Relaxed structures from a DFT study of a free-standing 3 nm thick (101) film of CuAl2 (I4/mcm); 48 atomic layers, both faces Al-terminated and cut 0.34 Å above the next Cu layer

They can include metastable forms, forms that only their symmetry keeps from distorting, and reference structures, such as a clean host or a free molecule. Many lattices were held, and may come from another functional.

A film (32 Al and 16 Cu atoms), relaxed in PBEsol:
48
Lattice="4.8699 0 0 1.1798 4.7248 0 0 0 43.8" pbc="T T F"
Al 4.606 2.063 7.533
Cu 2.143 1.719 7.801
Al 2.136 4.23 8.141
Al 3.453 0.135 9.32
Cu 3.392 2.672 9.707
Al 0.972 2.009 10.05
Al 2.159 4.303 11.222
Cu 4.591 3.614 11.571
Al 3.33 1.41 11.9
Al 0.98 1.995 13.1
Cu 5.77 4.524 13.446
Al 3.334 3.834 13.777
Al 3.334 1.415 14.972
Cu 0.901 0.717 15.313
Al 0.818 3.25 15.666
Al 3.342 3.828 16.862
Cu 2.08 1.628 17.195
Al 4.517 0.931 17.538
Al 0.825 3.241 18.735
Cu 3.263 2.542 19.076
Al 1.994 0.349 19.415
Al 4.518 0.93 20.622
Cu 4.434 3.463 20.961
Al 1.999 2.765 21.299
Al 1.993 0.353 22.501
Cu 5.608 4.379 22.839
Al 4.343 2.187 23.178
Al 1.997 2.769 24.385
Cu 0.729 0.575 24.724
Al 4.347 4.601 25.065
Al 4.344 2.187 26.262
Cu 1.912 1.489 26.605
Al 1.829 4.015 26.938
Al 4.354 4.593 28.134
Cu 3.091 2.4 28.487
Al 0.658 1.702 28.828
Al 1.837 4.009 30.023
Cu 4.272 3.318 30.354
Al 3.012 1.123 30.7
Al 0.662 1.708 31.9
Cu 5.451 4.228 32.229
Al 3.013 3.539 32.578
Al 3.02 1.109 33.75
Cu 0.6 0.446 34.093
Al 5.408 2.983 34.48
Al 3.035 3.612 35.659
Cu 1.849 1.398 35.999
Al 4.256 1.055 36.267

A film (32 Al and 16 Cu atoms), relaxed in r2SCAN:
48
Lattice="4.8699 0 0 1.1798 4.7248 0 0 0 43.8" pbc="T T F"
Al 4.588 1.938 7.55
Cu 2.13 1.72 7.805
Al 2.125 4.226 8.205
Al 3.428 0.146 9.358
Cu 3.399 2.676 9.709
Al 0.972 2.025 10.05
Al 2.163 4.306 11.234
Cu 4.594 3.621 11.584
Al 3.333 1.42 11.911
Al 0.983 2.004 13.106
Cu 5.774 4.532 13.453
Al 3.338 3.841 13.784
Al 3.34 1.419 14.984
Cu 0.907 0.724 15.317
Al 0.828 3.256 15.674
Al 3.343 3.832 16.868
Cu 2.085 1.633 17.201
Al 4.522 0.933 17.544
Al 0.827 3.24 18.74
Cu 3.265 2.545 19.079
Al 1.999 0.351 19.416
Al 4.517 0.932 20.623
Cu 4.433 3.464 20.963
Al 2 2.768 21.298
Al 1.992 0.349 22.502
Cu 5.608 4.378 22.837
Al 4.345 2.185 23.177
Al 1.993 2.766 24.384
Cu 0.727 0.572 24.721
Al 4.344 4.602 25.06
Al 4.34 2.185 26.256
Cu 1.907 1.485 26.599
Al 1.829 4.011 26.932
Al 4.344 4.586 28.126
Cu 3.084 2.394 28.483
Al 0.652 1.698 28.816
Al 1.833 4.002 30.016
Cu 4.267 3.31 30.347
Al 3.009 1.113 30.694
Al 0.659 1.698 31.889
Cu 5.448 4.222 32.216
Al 3.008 3.536 32.566
Al 3.019 1.093 33.75
Cu 0.593 0.442 34.091
Al 5.433 2.972 34.442
Al 3.047 3.616 35.595
Cu 1.861 1.397 35.995
Al 4.274 1.18 36.25
